Relaxed surfaces of TlV3O6 (P21/m)

Miller indices refer to the conventional cell with roughly a = 5.0 Å, b = 8.6 Å, c = 6.7 Å, beta = 90.6°. A slab's termination, or an adsorbate's site, needn't be the most stable one. Unless it was free, the lattice is the bulk crystal's, which may come from another functional.

A (001) slab (24 O, 4 Tl and 12 V atoms, net moment 16 μB), relaxed in r2SCAN with the first 14 atoms held:
40
Lattice="5.0496 0 0 0 8.6544 0 0 0 27.6345" pbc="T T F"
O 4.655 0.765 11.345
O 4.655 3.562 11.345
O 2.132 2.164 11.394
O 2.233 4.99 11.489
O 4.774 6.491 11.454
O 2.233 7.992 11.489
Tl 3.899 2.164 13.54
Tl 1.15 6.491 14.094
O 2.816 0.663 16.146
O 2.816 3.664 16.146
O 0.276 2.164 16.18
O 2.917 6.491 16.24
O 0.395 5.092 16.289
O 0.395 7.889 16.289
Tl 1.349 6.491 7.486
O 3.029 0.655 9.339
O 3.029 3.672 9.339
O 0.478 2.164 9.379
O 3.111 6.491 9.427
O 0.612 5.107 9.47
O 0.612 7.874 9.47
V 3.726 2.164 10.142
V 1.33 0.754 10.358
V 1.33 3.573 10.358
V 3.925 5.06 10.469
V 3.925 7.921 10.469
V 1.531 6.491 10.657
V 3.519 2.164 16.977
V 1.124 0.733 17.166
V 1.124 3.594 17.166
V 3.72 5.082 17.277
V 3.72 7.9 17.277
V 1.324 6.491 17.492
O 4.438 0.78 18.165
O 1.938 2.164 18.208
O 4.438 3.547 18.165
O 2.021 4.983 18.295
O 4.571 6.491 18.255
O 2.021 7.999 18.295
Tl 3.7 2.164 20.148
